Relaxed structures: YNi3Ga2

In YNi3Ga2, every Ga atom was replaced by Al, Si or Zn. Each began in the structure of YNi3Ga2, and the atoms and the lattice relaxed within its symmetry.

YNi3Ga2 (Cmmm), relaxed in PBEsol:
{"group": "Cmmm", "cell": {"a": 5.078, "b": 8.479, "c": 3.996}, "sites": [["Ga", "4f", 0.25, 0.25, 0.5], ["Ni", "2c", 0, 0.5, 0.5], ["Ni", "4i", 0, 0.3341, 0], ["Y", "2a", 0, 0, 0]]}

YNi3Si2 (Cmmm), relaxed in PBEsol:
{"group": "Cmmm", "cell": {"a": 4.892, "b": 8.501, "c": 3.863}, "sites": [["Ni", "2c", 0, 0.5, 0.5], ["Ni", "4i", 0, 0.3208, 0], ["Si", "4f", 0.25, 0.25, 0.5], ["Y", "2a", 0, 0, 0]]}

YNi3Al2 (Cmmm), held on the lattice of YNi3Ga2, relaxed in r2SCAN:
{"group": "Cmmm", "cell": {"a": 5.099, "b": 8.543, "c": 4.01}, "sites": [["Al", "4f", 0.25, 0.25, 0.5], ["Ni", "2c", 0, 0.5, 0.5], ["Ni", "4i", 0, 0.3317, 0], ["Y", "2a", 0, 0, 0]]}

YNi3Al2 (Cmmm), held on the lattice of YNi3Ga2, relaxed in PBEsol:
{"group": "Cmmm", "cell": {"a": 5.078, "b": 8.479, "c": 3.996}, "sites": [["Al", "4f", 0.25, 0.25, 0.5], ["Ni", "2c", 0, 0.5, 0.5], ["Ni", "4i", 0, 0.3329, 0], ["Y", "2a", 0, 0, 0]]}
